Relaxed surfaces of CaTiSe2 (R-3m)

Miller indices refer to the conventional cell with roughly a = 3.9 Å, c = 19.9 Å. A slab's termination, or an adsorbate's site, needn't be the most stable one. Unless it was free, the lattice is the bulk crystal's, which may come from another functional.

A (10-14) slab (6 Ca, 12 Se and 6 Ti atoms), relaxed in r2SCAN with the first 8 atoms held:
24
Lattice="3.9825 0 0 0 7.9639 0 0 0 29.3309" pbc="T T F"
Ti 0 0.066 13.25
Ca 0 4.048 13.25
Se 1.991 6.163 13.172
Se 1.991 1.933 13.328
Se 0 0.224 16.003
Ti 1.991 2.09 16.081
Ca 1.991 6.072 16.081
Se 0 3.957 16.159
Se 1.991 2.233 7.449
Se 1.991 5.926 7.544
Ca 0 0.085 7.625
Ti 0 4.119 7.818
Ti 1.991 6.007 10.347
Ca 1.991 2.036 10.382
Se 0 4.163 10.415
Se 0 7.878 10.481
Se 1.991 2.238 18.849
Ca 0 0.115 18.949
Se 1.991 5.953 18.915
Ti 0 4.108 18.983
Ti 1.991 5.995 21.511
Ca 1.991 2.065 21.703
Se 0 4.188 21.785
Se 0 7.881 21.882
